Relaxed structures: Fm-3m CaF2(111) on F-43m AlAs(111)B

4 cells of CaF2(111) on 4 of AlAs(111)B, with [1-10] along [10-1]; the film is strained by +4.4% and +4.4% in the plane and −4.0% along its normal. The learned potential PET-MAD placed the film on the substrate, for up to three pairs of terminations. DFT then relaxed up to 6 Å on each side of the interface, with the rest of the substrate held and the rest of the film rigid, and the same atoms of each slab alone.

The interface (28 Al, 28 As, 24 Ca and 48 F atoms), relaxed in r2SCAN+rVV10:
128
Lattice="8.0146 0 0 -4.0073 6.9409 0 0 0 53.76" pbc="T T F"
As 0.003 0.254 7.432
Al 4.009 2.483 7.401
As -1.778 3.336 7.434
As 1.782 3.336 7.432
Al -2.151 5.691 7.403
Al 2.156 5.692 7.397
As 0.003 6.937 7.516
Al 0.006 0 9.899
Al -1.998 3.466 9.901
Al 2.006 3.466 9.898
Al 0.007 6.939 10.023
As 1.996 1.162 10.78
As 6.03 1.161 10.78
As 0.005 4.609 10.78
As 4.011 4.626 10.778
Al 2.004 1.157 13.225
Al 6.011 1.157 13.225
Al 0 4.627 13.225
Al 4.007 4.627 13.225
As 0 2.314 14.043
As 4.007 2.314 14.043
As -2.004 5.784 14.043
As 2.004 5.784 14.043
Al 0 2.314 16.497
Al 4.007 2.314 16.497
Al -2.004 5.784 16.497
Al 2.004 5.784 16.497
As 0 0 17.315
As 4.007 0 17.315
As -2.004 3.47 17.315
As 2.004 3.47 17.315
Al 0 0 19.769
Al 4.007 0 19.769
Al -2.004 3.47 19.769
Al 2.004 3.47 19.769
As 2.004 1.157 20.587
As 6.011 1.157 20.587
As 0 4.627 20.587
As 4.007 4.627 20.587
Al 2.004 1.157 23.041
Al 6.011 1.157 23.041
Al 0 4.627 23.041
Al 4.007 4.627 23.041
As -0.001 2.312 23.676
As 4.005 2.309 23.897
As -2.006 5.788 23.924
As 2.003 5.788 23.926
Al -0.002 2.328 26.024
Al 3.999 2.217 26.378
Al -1.954 5.817 26.422
Al 1.931 5.819 26.424
As -0.012 0.095 27.225
As 1.967 3.428 27.173
As 6.03 3.425 27.165
As 3.994 0 27.411
Al -0.015 2.422 28.595
F -0.014 4.04 29.414
F 1.232 1.709 29.821
F 6.753 1.709 29.823
F 3.994 4.663 30.174
Ca 3.994 6.802 30.347
Ca 3.995 0.157 30.381
Ca 2.032 3.714 30.548
Ca -2.058 3.715 30.55
F 3.994 2.255 31.111
F -1.875 6.022 31.069
F 1.851 6.021 31.069
F -0.013 3.348 31.649
F -0.012 0.237 32.606
F 3.995 0.152 32.802
F 2.244 3.727 32.833
F 5.746 3.727 32.834
Ca 3.995 2.438 33.498
Ca -2.018 5.971 33.503
Ca 1.994 5.971 33.502
Ca -0.012 2.482 33.576
F 1.964 1.34 34.219
F 6.026 1.34 34.219
F -0.012 4.799 34.239
F 3.995 5.017 34.292
F -0.012 2.529 35.821
F 3.995 2.529 35.821
F -2.016 5.999 35.821
F 1.992 5.999 35.821
Ca 1.991 1.372 36.53
Ca 5.998 1.372 36.53
Ca -0.012 4.843 36.53
Ca 3.995 4.843 36.53
F -0.012 0.215 37.24
F 3.995 0.215 37.24
F -2.016 3.686 37.24
F 1.992 3.686 37.24
F 1.992 1.372 38.828
F 5.999 1.372 38.828
F -0.012 4.843 38.828
F 3.995 4.843 38.828
Ca -0.012 0.215 39.537
Ca 3.995 0.215 39.537
Ca -2.016 3.686 39.537
Ca 1.991 3.686 39.537
F -0.012 2.529 40.247
F 3.995 2.529 40.247
F -2.016 5.999 40.247
F 1.992 5.999 40.247
F -0.011 0.214 41.837
F 3.997 0.214 41.837
F -2.014 3.684 41.837
F 1.993 3.684 41.837
Ca -0.016 2.528 42.55
Ca 3.991 2.528 42.55
Ca -2.02 5.999 42.55
Ca 1.987 5.999 42.55
F 1.995 1.372 43.268
F 6.002 1.372 43.268
F -0.009 4.842 43.268
F 3.998 4.842 43.268
F -0.006 2.528 44.825
F 4.001 2.528 44.825
F -2.01 5.999 44.825
F 1.998 5.999 44.825
Ca 1.994 1.369 45.55
Ca 6.001 1.369 45.55
Ca -0.01 4.839 45.55
Ca 3.998 4.839 45.55
F -0.005 0.218 46.278
F 4.003 0.218 46.278
F -2.008 3.688 46.278
F 1.999 3.688 46.278

The strained slab of Fm-3m CaF2(111) alone (24 Ca and 48 F atoms), relaxed in r2SCAN+rVV10:
72
Lattice="8.0146 0 0 -4.0073 6.9409 0 0 0 30.24" pbc="T T F"
F 2.002 1.368 6.879
F 6.002 1.373 6.883
F -0.005 4.844 6.877
F 4.003 4.843 6.874
Ca -0.002 0.212 7.607
Ca 3.999 0.214 7.605
Ca -2.011 3.681 7.606
Ca 1.996 3.69 7.606
F -0.004 2.528 8.33
F 3.998 2.533 8.334
F -2.012 5.997 8.332
F 2.001 5.998 8.332
F -0.008 0.214 9.889
F 3.999 0.215 9.887
F -2.011 3.682 9.888
F 1.992 3.686 9.891
Ca -0.013 2.528 10.605
Ca 3.991 2.526 10.605
Ca -2.018 5.996 10.607
Ca 1.991 5.999 10.606
F 1.993 1.371 11.316
F 5.999 1.372 11.318
F -0.013 4.845 11.318
F 3.997 4.842 11.316
F -0.012 2.529 12.909
F 3.996 2.529 12.909
F -2.015 5.999 12.909
F 1.992 5.999 12.909
Ca 1.992 1.372 13.618
Ca 5.999 1.372 13.618
Ca -0.012 4.842 13.618
Ca 3.995 4.842 13.618
F -0.011 0.215 14.328
F 3.996 0.215 14.328
F -2.015 3.685 14.328
F 1.992 3.685 14.328
F 1.992 1.372 15.916
F 5.999 1.372 15.916
F -0.011 4.842 15.916
F 3.996 4.842 15.916
Ca -0.012 0.215 16.625
Ca 3.995 0.215 16.625
Ca -2.016 3.685 16.625
Ca 1.992 3.685 16.625
F -0.011 2.529 17.335
F 3.996 2.529 17.335
F -2.015 5.999 17.335
F 1.992 5.999 17.335
F -0.01 0.213 18.925
F 3.997 0.213 18.925
F -2.014 3.684 18.925
F 1.993 3.684 18.925
Ca -0.016 2.528 19.638
Ca 3.992 2.528 19.638
Ca -2.019 5.998 19.638
Ca 1.988 5.998 19.638
F 1.995 1.371 20.356
F 6.002 1.371 20.356
F -0.009 4.842 20.356
F 3.999 4.842 20.356
F -0.005 2.528 21.913
F 4.002 2.528 21.913
F -2.009 5.998 21.913
F 1.998 5.998 21.913
Ca 1.994 1.368 22.638
Ca 6.002 1.368 22.638
Ca -0.009 4.839 22.638
Ca 3.998 4.839 22.638
F -0.004 0.217 23.366
F 4.003 0.217 23.366
F -2.008 3.688 23.366
F 1.999 3.688 23.366

The interface (28 Al, 28 As, 24 Ca and 48 F atoms), relaxed in r2SCAN+rVV10:
128
Lattice="8.0146 0 0 -4.0073 6.9409 0 0 0 56" pbc="T T F"
As -2.006 5.78 7.321
Al -2.001 3.743 8.886
Al -3.767 6.803 8.891
Al -0.241 6.801 8.891
As 6.01 1.153 9.375
Al 2.007 3.475 9.763
As 2.005 1.139 10.028
As -0.018 4.634 10.03
As 4.03 4.637 10.03
Al 6.011 1.158 12.107
Al 2.004 1.165 12.449
Al 4.001 4.623 12.449
Al 0.007 4.622 12.45
As 0 2.314 13.174
As 4.007 2.314 13.174
As -2.004 5.784 13.174
As 2.004 5.784 13.174
Al 0 2.314 15.627
Al 4.007 2.314 15.627
Al -2.004 5.784 15.627
Al 2.004 5.784 15.627
As 0 0 16.445
As 4.007 0 16.445
As -2.004 3.47 16.445
As 2.004 3.47 16.445
Al 0 0 18.899
Al 4.007 0 18.899
Al -2.004 3.47 18.899
Al 2.004 3.47 18.899
As 2.004 1.157 19.718
As 6.011 1.157 19.718
As 0 4.627 19.718
As 4.007 4.627 19.718
Al 2.004 1.157 22.171
Al 6.011 1.157 22.171
Al 0 4.627 22.171
Al 4.007 4.627 22.171
As 0 2.314 22.989
As 4.007 2.314 22.989
As -2.004 5.784 22.989
As 2.004 5.784 22.989
Al -0.006 2.294 25.437
Al -2.023 5.79 25.437
Al 2.013 5.792 25.437
Al 4.001 2.312 25.46
As 4.002 6.939 26.21
As -1.976 3.488 26.276
As 1.961 3.49 26.273
As -0.006 6.901 26.275
Al 4 6.937 28.644
Al 3.995 0.519 28.663
Al 2.446 3.207 28.659
Al 5.548 3.21 28.663
As 1.922 1.122 29.694
As 6.071 1.115 29.693
As 3.989 4.703 29.694
F -0.005 2.348 32.216
F -1.967 5.748 32.206
F 1.955 5.749 32.213
F 4.002 2.302 32.274
Ca 2.01 1.152 32.938
Ca 5.993 1.151 32.94
Ca 4.003 4.601 32.938
Ca -0.005 4.615 32.977
F 4.003 6.926 33.627
F 1.998 3.459 33.67
F 6.007 3.46 33.67
F -0.006 6.926 33.671
F 1.994 1.141 35.218
F 6.011 1.141 35.218
F -0.005 4.614 35.238
F 4.003 4.619 35.219
Ca 2.001 3.456 35.941
Ca 6.005 3.456 35.941
Ca -0.005 6.929 35.941
Ca 4.003 6.927 35.927
F -0.005 2.299 36.647
F 4.003 2.3 36.645
F -2.01 5.772 36.647
F 2.001 5.771 36.646
F 1.999 3.457 38.232
F 6.007 3.457 38.232
F -0.004 6.928 38.232
F 4.003 6.928 38.232
Ca -0.005 2.3 38.941
Ca 4.003 2.3 38.941
Ca -2.009 5.771 38.941
Ca 1.999 5.771 38.941
F 1.999 1.144 39.651
F 6.007 1.144 39.651
F -0.004 4.614 39.651
F 4.003 4.614 39.651
F -0.004 2.3 41.239
F 4.003 2.3 41.239
F -2.008 5.771 41.239
F 1.999 5.771 41.239
Ca 1.999 1.143 41.948
Ca 6.006 1.143 41.948
Ca -0.005 4.614 41.948
Ca 4.003 4.614 41.948
F 1.999 3.457 42.658
F 6.007 3.457 42.658
F -0.004 6.928 42.658
F 4.003 6.928 42.658
F 2.001 1.142 44.248
F 6.008 1.142 44.248
F -0.003 4.612 44.248
F 4.004 4.612 44.248
Ca 1.995 3.456 44.961
Ca 6.002 3.456 44.961
Ca -0.009 6.927 44.961
Ca 3.999 6.927 44.961
F -0.001 2.3 45.679
F 4.006 2.3 45.679
F -2.005 5.771 45.679
F 2.002 5.771 45.679
F 2.005 3.457 47.236
F 6.013 3.457 47.236
F 0.002 6.927 47.236
F 4.009 6.927 47.236
Ca -0.002 2.297 47.961
Ca 4.005 2.297 47.961
Ca -2.006 5.767 47.961
Ca 2.002 5.767 47.961
F 2.007 1.146 48.689
F 6.014 1.146 48.689
F 0.003 4.616 48.689
F 4.01 4.616 48.689
